Relaxed structures: amorphous Si56La36Al8 oxynitride with 15% N

A learned potential made each cell by melting and quenching, and DFT then relaxed it at 0 K.

A cell of the glass, with its volume free (Al3La14N9O54Si21), relaxed in r2SCAN+rVV10:
101
Lattice="11.2627 0 0 0 11.2627 0 0 0 11.2627" pbc="T T T"
O 8.239 0.679 0.013
O 0.32 3.465 0.122
O 4.848 3.865 0.078
O 5.803 7.396 0.051
La 10.2 10.224 0.182
O 5.549 1.235 0.345
La 9.307 2.806 0.289
Si 5.243 8.835 0.54
La 2.72 10.843 0.475
O 1.178 9.299 0.677
N 6.568 9.953 0.846
O 8.19 5.147 1.145
O 3.479 5.81 1.33
O 10.477 1.038 1.355
N 0.006 5.561 1.642
N 3.975 8.902 1.63
Al 4.458 4.448 1.684
La 1.883 7.414 1.911
N 9.19 9.121 1.996
O 7.56 2.779 2.068
Si 7.543 9.422 2.215
O 1.646 1.473 2.372
O 4.017 2.836 2.365
Si 7.41 4.37 2.379
Si 11.254 1.475 2.647
O 5.883 4.876 2.581
La 9.345 6.764 2.781
O 7.001 7.977 2.791
Si 0.297 4.494 2.916
O 10.747 3.029 3.006
La 6.047 1.208 3.119
Si 2.649 2.532 3.137
O 4.155 11.117 3.136
O 1.866 4.002 3.172
Si 3.981 9.497 3.203
O 7.445 10.6 3.388
O 2.321 9.34 3.68
O 8.159 4.776 3.773
O 11.104 8.034 3.824
O 11.012 0.485 3.89
O 11.139 5.275 4.301
N 4.506 8.454 4.422
La 9.583 9.788 4.366
La 6.151 6.766 4.629
O 2.852 2.135 4.671
N 2.276 6.686 4.798
Al 0.472 6.886 4.973
Si 2.911 8.251 4.988
O 6.468 2.393 5.058
O 8.879 6.975 5.215
La 1.676 11.243 5.288
La 9.195 3.218 5.484
O 4.928 4.588 5.488
La 2.597 4.482 5.608
O 0.415 2.899 5.987
Si 5.682 3.291 6.137
O 10.844 10.45 6.248
O 6.678 8.145 6.317
N 2.287 9.128 6.266
Si 9.51 6.531 6.638
O 11.104 7.018 6.625
O 9.219 1.233 6.694
O 4.531 2.481 7.026
N 9.543 4.93 7.147
O 8.443 9.97 7.103
O 6.874 3.783 7.167
Si 9.675 11.056 7.217
Si 0.741 2.554 7.507
Si 7.63 8.585 7.487
O 1.166 0.97 7.702
O 2.167 3.281 7.836
O 8.803 7.45 7.837
Si 2.846 9.086 7.832
O 4.183 9.982 7.912
Si 3.719 3.059 8.33
O 10.922 3.044 8.575
O 4.164 4.562 8.563
O 2.863 7.644 8.602
Si 9.927 4.369 8.692
O 1.569 9.827 8.713
O 10.364 10.985 8.736
Si 7.033 3.979 8.786
O 6.793 8.678 8.879
Si 0.732 11.211 8.917
Al 5.455 9.841 9.048
La 0.359 7.47 9.091
O 8.567 3.564 9.223
O 6.689 5.443 9.318
O 6.308 2.743 9.541
O 6.361 11.211 9.546
O 3.822 2.08 9.655
N 10.342 5.411 9.963
La 4.05 6.146 10.191
O 9.915 8.284 10.28
O 0.975 0.44 10.399
La 8.034 6.925 10.466
O 4.471 9.493 10.486
Si 5.131 2.478 10.594
O 1.499 6.087 10.718
Si 6.76 0.107 11.083
Si 0.278 5.067 11.222

A cell of the glass, with its volume free (Al3La13N10O53Si22), relaxed in r2SCAN+rVV10:
101
Lattice="11.1007 0 0 0 11.1007 0 0 0 11.1007" pbc="T T T"
O 10.945 0.517 0.193
O 4.758 0.821 0.354
Si 3.168 9.162 0.482
La 7.585 5.292 0.675
La 2.317 1.552 0.766
N 4.592 8.155 0.766
O 8.517 10.392 0.806
O 10.435 7.001 1.142
Si 9.788 0.176 1.303
La 6.809 1.51 1.291
O 3.647 3.626 1.358
O 1.71 5.8 1.465
O 7.173 7.468 1.533
N 2.371 10.202 1.505
N 9.265 1.639 1.876
O 6.912 3.676 2.127
Si 0.595 6.709 2.125
Si 5.716 7.953 2.112
O 10.636 10.189 2.258
O 0.796 2.611 2.357
Si 1.128 9.835 2.502
O 1.095 8.176 2.651
Si 10.321 2.578 2.785
O 9.768 4.144 2.846
La 8.691 8.507 3.038
O 6.094 9.274 2.989
O 3.209 1.326 3.081
O 5.3 6.696 3.135
O 6.462 1.496 3.54
O 0.271 6.029 3.57
La 2.731 3.625 3.712
Al 6.71 3.251 3.826
O 8.773 6.359 3.865
Si 9.933 5.282 4.004
O 1.426 10.459 3.986
Si 2.539 0.548 4.327
O 10.212 2.068 4.362
Si 4.927 5.923 4.541
N 5.323 4.193 4.639
O 3.258 5.97 4.604
La 6.197 10.762 4.869
O 7.984 3.401 5.021
La 1.521 7.709 4.996
O 10.511 8.593 4.999
O 8.099 9.362 5.13
O 3.645 10.654 5.095
O 2.042 1.733 5.286
Si 9.478 3.018 5.449
N 10.382 4.525 5.484
O 5.457 6.587 5.93
Si 9.451 9.207 6.076
O 5.285 1.91 6.343
Si 5.094 3.543 6.28
O 3.471 3.856 6.446
O 3.051 8.404 6.549
O 9.892 10.742 6.53
Si 3.512 9.985 6.614
O 9.438 2.249 6.904
O 1.066 6.334 6.871
O 7.445 0.376 7.01
Si 0.013 5.071 6.984
N 5.09 10.15 7.171
Si 8.993 0.706 7.382
La 3.712 6.014 7.433
O 9.355 8.303 7.405
O 2.276 10.617 7.439
Al 5.865 0.921 7.742
La 2.404 2.044 7.678
O 0.739 3.809 7.707
N 5.757 4.317 7.685
La 7.669 6.235 7.818
O 9.819 5.307 7.943
O 6.92 8.393 8.2
Si 5.48 9.061 8.421
La 1.576 8.62 8.661
O 4.348 1.014 8.79
O 6.7 1.968 8.935
N 9.326 0.673 9.042
N 4.337 7.923 8.964
Si 6.377 3.536 9.071
La 10.028 3.266 9.235
O 0.842 1.381 9.258
O 7.794 4.271 9.455
O 11.011 9.78 9.516
La 8.485 9.309 9.648
Si 10.844 0.285 9.661
O 5.897 10.193 9.67
O 0.66 6.319 9.934
O 2.926 3.116 10.037
Si 4.606 0.069 10.061
O 9.087 7.086 10.051
O 6.301 6.509 10.218
O 3.313 10.166 10.228
N 3.713 5.694 10.409
Si 4.807 7.072 10.391
O 5.554 3.706 10.537
Si 10.318 6.283 10.685
Si 3.953 4.034 10.897
O 2.132 8.058 10.943
O 9.921 4.762 11.037
Al 2.108 6.295 10.956

A cell of the glass, with its volume free (Al3La14N9O54Si21), relaxed in r2SCAN+rVV10:
101
Lattice="11.0769 0 0 0 11.0769 0 0 0 11.0769" pbc="T T T"
Si 0.959 6.109 0.211
N 0.246 0.932 0.325
O 3.606 4.029 0.376
O 8.383 7.642 0.543
O 2.453 6.606 0.699
N 6.344 0.227 0.778
O 4.839 8.799 0.817
La 10.045 2.915 0.978
O 6.457 4.028 0.964
Al 9.046 6.139 0.985
La 4.939 2.219 1.344
La 4.712 5.946 1.34
O 2.604 1.214 1.428
N 10.864 6.426 1.416
O 1.981 9.75 1.621
Si 5.574 10.037 1.592
La 10.717 10.054 2.217
Si 2.829 10.905 2.387
O 8.11 2.328 2.544
O 9.02 5.258 2.568
O 6.696 9.351 2.611
N 4.475 10.88 2.652
O 0.191 3.982 2.831
Si 10.653 5.476 2.814
O 6.592 6.583 2.793
O 10.446 1.245 2.955
O 4.65 4.069 3.089
Si 6.991 7.988 3.449
La 7.08 4.236 3.622
Si 8.97 1.543 3.691
O 1.855 11.05 3.765
O 3.995 6.509 3.917
O 8.556 8.059 3.878
O 0.438 8.821 4.192
N 8.369 0.103 4.29
O 10.94 6.251 4.27
Al 3.833 4.823 4.47
O 3.187 8.97 4.503
La 0.768 2.499 4.651
O 2.073 4.785 4.689
O 5.813 8.283 4.697
O 9.368 2.646 4.834
Si 4.237 7.771 4.844
Si 1.722 9.689 4.774
La 5.759 10.953 4.821
Al 9.967 7.975 4.917
O 6.334 2.227 5.285
Si 0.851 5.538 5.474
O 3.792 1.528 5.565
O 7.894 4.976 5.641
Si 8.787 10.683 5.83
Si 4.905 2.646 6.029
N 4.651 4.286 6.001
O 9.833 9.465 5.996
O 0.095 4.256 6.118
O 1.544 10.137 6.277
O 9.481 7.055 6.355
O 3.943 7.409 6.423
O 7.359 10.311 6.522
O 1.088 6.625 6.633
O 9.437 0.815 6.795
Si 8.321 6.027 6.811
O 0.942 1.621 6.997
La 8.181 3.018 7.017
O 4.572 9.892 7.11
O 6.929 6.7 7.315
O 5.128 2.071 7.611
Si 3.804 8.543 7.62
La 2.923 0.563 7.8
Si 10.657 1.297 7.784
La 0.089 8.479 7.897
O 8.959 5.06 7.951
La 6.82 8.798 8.14
La 4.897 5.406 8.181
O 2.404 8.91 8.309
O 10.097 2.602 8.533
La 0.159 4.823 8.481
O 10.806 0.013 8.815
O 4.647 7.852 8.832
O 2.769 4.593 8.931
O 9.059 8.051 8.971
O 6.824 0.796 9.136
Si 5.803 2.122 9.127
N 6.68 3.557 9.205
O 0.663 6.944 9.868
O 2.098 2.301 9.99
O 4.637 1.807 10.143
O 2.473 10.908 10.121
O 7.652 9.672 10.199
O 6.066 5.893 10.332
Si 10.327 0.041 10.418
Si 2.421 3.889 10.371
Si 8.933 8.623 10.484
Si 7.351 0.167 10.57
Si 6.989 4.56 10.565
O 8.872 0.832 10.702
La 2.845 8.654 10.708
N 0.875 4.439 10.879
O 8.61 4.851 10.906
Si 1.866 1.039 11.002
N 10.258 9.538 10.96

A cell of the glass, with its volume free (Al3La13N10O51Si21), relaxed in r2SCAN+rVV10:
98
Lattice="11.1026 0 0 0 11.1026 0 0 0 11.1026" pbc="T T T"
La 8.317 2.639 0.105
O 5.706 3.929 0.495
La 9.024 6.302 0.497
Si 0.235 8.46 0.534
O 0.673 1.326 0.877
O 10.102 4.177 0.942
O 6.182 9.875 0.937
Si 5.18 5.417 1.066
La 3.153 2.513 1.252
O 0.425 9.88 1.304
O 2.859 0.072 1.364
O 6.494 6.312 1.425
La 2.229 6.305 1.642
O 10.936 7.42 1.726
La 8.274 10.305 1.746
Si 1.293 0.07 1.763
O 7.56 1.755 2.011
O 4.278 4.939 2.325
O 3.781 7.787 2.553
O 8.079 7.988 2.576
La 4.656 10.204 2.61
O 4.914 1.723 2.768
O 8.425 5.455 2.83
Si 7.286 6.605 2.879
O 2.178 3.539 3.106
O 1.117 0.449 3.269
Si 6.51 1.662 3.276
O 9.361 10.216 3.769
N 6.863 0.095 3.867
N 1.1 6.018 3.86
O 6.164 6.408 4.011
Al 4.601 7.214 4.007
O 10.713 3.619 4.076
Si 1.044 4.27 4.051
O 6.575 2.999 4.243
La 10.446 8.021 4.196
La 4.297 3.734 4.546
O 4.997 8.805 4.617
La 8.708 4.154 4.77
O 3.446 10.895 4.849
Si 8.315 10.974 4.791
Al 1.593 0.069 4.872
O 3.638 6.175 5.043
O 8.928 1.405 5.188
Si 2.006 6.069 5.331
N 0.843 9.581 5.334
O 1.89 4.392 5.545
O 8.954 6.581 5.457
Si 4.259 9.758 5.672
O 1.429 1.567 5.768
N 8.309 10.205 6.301
N 1.353 7.078 6.498
Si 1.655 8.744 6.497
O 3.886 2.481 6.596
O 3.268 8.966 6.63
O 5.489 10.264 6.63
Si 8.83 1.72 6.8
O 7.008 7.949 6.837
Si 8.362 7.011 6.899
Si 2.357 2.012 6.989
O 9.568 3.228 6.982
Si 6.96 9.567 7.02
O 7.304 1.746 7.264
O 7.739 5.624 7.578
O 10.004 0.99 7.739
O 2.697 0.549 7.773
O 9.553 7.662 7.812
La 5.285 1.117 8.088
Al 10.819 2.611 8.104
N 1.523 2.965 8.134
O 1.27 9.318 8.101
O 4.472 7.298 8.546
O 6.993 9.942 8.639
La 9.545 9.926 8.585
O 2.872 5.209 8.796
La 0.736 6.883 8.792
Si 2.161 10.548 8.861
O 5.598 4.869 9.078
Si 7.196 5.622 9.104
Si 2.435 3.69 9.406
Si 4.201 5.989 9.359
O 3.507 10.147 9.615
O 0.854 0.09 9.678
O 6.442 2.274 9.795
N 3.867 2.838 9.789
O 7.193 7.053 9.822
N 10.559 2.596 9.944
O 10.66 5.354 9.883
Si 5.383 3.44 10.068
O 7.977 4.641 10.093
La 5.394 8.713 10.132
Si 10.972 1.069 10.574
O 10.103 8.471 10.575
O 9.532 0.322 10.806
Si 11.097 4.03 10.769
N 1.68 4.014 10.926
O 1.549 7.857 10.913
N 4.247 6.189 11.016

A cell of the glass, with its volume free (Al3La14N9O54Si21), relaxed in r2SCAN+rVV10:
101
Lattice="11.0841 0 0 0 11.0841 0 0 0 11.0841" pbc="T T T"
O 1.64 2.49 0.118
La 3.103 0.102 0.198
O 0.124 5.309 0.153
O 8.631 3.93 0.424
N 2.49 6.907 0.416
O 9.718 8.221 0.579
Si 6.672 0.372 0.716
Si 4.197 6.981 0.785
O 7.856 10.318 0.838
O 4.197 3.224 0.896
O 7.337 7.03 0.915
O 4.779 8.502 0.961
O 9.933 1.688 1.103
Si 1.293 5.85 1.143
Si 2.612 3.06 1.247
Al 8.166 8.649 1.173
N 7.058 1.94 1.279
Si 8.593 2.588 1.375
O 1.199 10.408 1.439
La 9.392 5.954 1.725
N 5.335 10.974 1.721
N 1.911 4.464 1.956
O 4.523 6.102 2.064
O 2.704 1.806 2.329
O 0.482 6.738 2.258
Si 4.969 9.422 2.313
La 0.416 1.233 2.925
O 8.828 3.256 2.88
O 8.594 8.269 2.936
La 5.138 2.284 3.045
O 3.57 9.256 3.09
La 1.391 8.712 3.244
O 6.115 8.656 3.279
O 10.347 10.231 3.431
Si 2.143 4.355 3.648
O 3.7 4.007 3.85
N 7.626 6.227 4.1
Si 9.55 9.045 4.119
La 4.643 6.161 4.235
Si 7.282 7.886 4.201
Si 8.639 2.482 4.333
O 2.038 5.894 4.29
O 7.294 1.599 4.379
O 1.105 3.367 4.381
O 6.072 4.093 4.645
O 10.005 1.774 4.741
O 10.585 8.112 4.911
O 4.017 1.599 5.025
O 8.159 9.149 5.036
O 1.642 10.991 4.969
Si 7.4 4.917 5.135
O 8.635 3.828 5.312
Si 3.185 0.39 5.627
O 6.178 7.723 5.625
O 4.187 10.208 5.673
La 6.485 10.902 5.726
O 2.891 7.575 5.913
Si 2.2 6.113 5.964
O 3.372 5.08 6.366
La 11.008 3.38 6.451
O 0.77 5.802 6.642
Si 1.014 10.796 6.584
La 4.817 3.32 6.764
N 7.03 5.271 6.785
O 10.679 0.414 6.935
Si 6.626 6.888 6.97
O 1.095 9.281 7.048
N 2.401 0.562 7.151
O 5.539 1.22 7.294
O 8.089 0.808 7.406
La 10.601 7.654 7.474
O 7.955 7.605 7.597
La 3.729 9.025 7.594
O 6.39 9.697 7.82
O 5.282 6.991 7.921
Si 9.453 0.224 8.067
O 9.643 4.279 8.163
O 1.232 2.668 8.302
Al 7.93 4.526 8.269
Al 6.755 1.263 8.543
Si 7.683 9.007 8.493
N 9.224 9.683 8.505
Si 2.15 1.353 8.696
O 7.028 3.039 8.679
O 4.57 4.482 8.83
O 2.924 6.748 8.85
Si 4.402 6.049 8.993
O 9.752 1.094 9.385
O 3.574 1.535 9.421
O 1.305 0.263 9.588
O 7.441 5.63 9.624
O 0.624 7.946 9.568
O 7.18 8.345 9.913
O 3.022 9.089 9.897
Si 2.141 7.724 10.006
O 6.374 0.674 10.177
La 10.744 3.165 10.159
N 5.122 6.433 10.513
Si 6.794 6.864 10.467
La 6.013 3.638 10.702
La 10.594 10.193 10.804

A cell of the glass, with its volume free (Al3La14N9O54Si21), relaxed in r2SCAN+rVV10:
101
Lattice="11.109 0 0 0 11.109 0 0 0 11.109" pbc="T T T"
O 2.758 2.163 0.23
Si 1.758 9.207 0.246
O 5.448 2.887 0.345
Al 6.754 3.993 0.263
Si 2.28 0.85 1.138
O 1.779 6.236 1.11
O 8.803 0.618 1.291
O 9.031 5.608 1.278
N 4.562 6.998 1.324
O 6.613 8.946 1.326
O 2.374 8.948 1.686
O 0.943 1.43 1.815
La 1.245 3.927 1.824
O 6.999 4.219 1.953
Si 3.104 6.354 2.06
O 3.433 0.467 2.202
Si 5.796 7.835 2.207
O 3.468 4.749 2.25
Si 7.913 5.458 2.476
O 7.016 6.791 2.6
La 4.891 3.009 2.826
O 10.338 3.222 2.84
La 7.762 10.478 2.786
O 6.656 1.528 3.371
O 0.474 10.078 3.367
O 2.776 6.966 3.572
O 5.204 8.474 3.579
La 3.006 9.707 3.621
O 0.37 5.347 3.719
O 9.366 8.476 3.84
O 2.301 2.763 3.934
La 0.152 1.267 4.012
Si 10.177 4.357 3.964
N 8.628 5.1 4.003
O 5.859 4.71 4.299
Si 10.754 9.104 4.306
N 8.648 0.616 4.823
Si 7.23 1.59 4.91
Al 1.592 6.192 4.872
Si 7.291 4.572 5.104
O 0.66 7.997 5.077
O 2.91 4.942 5.18
O 2.02 0.404 5.28
Si 2.746 3.357 5.371
O 10.393 3.459 5.355
La 4.774 6.591 5.462
O 5.966 0.792 5.698
O 10.397 9.908 5.717
N 7.469 3.037 5.764
O 4.154 2.716 5.947
O 7.784 9.457 6.051
Si 8.962 10.659 6.089
O 0.256 5.652 6.216
La 9.18 7.154 6.152
N 7.254 5.766 6.327
O 2.501 7.124 6.31
O 1.557 3.189 6.51
Si 0.183 4.098 6.597
Si 1.364 8.202 6.702
Si 2.249 0.122 6.841
Si 5.015 1.561 6.786
O 5.448 8.409 6.903
N 2.083 9.605 7.204
O 3.834 0.489 7.252
Si 6.86 9.069 7.392
N 9.242 0.1 7.617
O 4.452 5.319 7.702
O 0.146 7.887 7.755
La 8.688 2.148 7.933
O 1.309 0.873 7.962
O 10.523 3.689 7.952
O 7.901 7.946 8.037
N 6.012 1.992 8.124
La 6.563 4.65 8.156
O 1.787 4.931 8.618
N 6.474 10.193 8.571
Si 3.378 4.833 8.812
La 4.123 9.425 8.776
La 10.972 10.178 8.838
Si 6.252 0.625 9.174
O 3.626 3.259 9.169
La 1.03 2.665 9.384
O 9.444 6.319 9.942
O 5.436 7.789 9.935
O 4.836 0.543 10.045
O 10.177 1.302 10.033
La 0.845 6.635 10.025
O 7.558 1.141 10.071
O 3.616 5.767 10.152
O 2.576 8.423 10.171
Al 4.282 2.184 10.401
O 8.248 3.938 10.393
La 7.803 8.17 10.365
O 9.028 10.072 10.374
O 6.171 5.5 10.621
Si 8.937 0.531 10.806
Si 4.891 6.553 10.808
O 10.928 4.374 10.908
Si 9.418 5.002 10.887
O 0.244 8.778 10.958
O 1.922 10.848 11.063
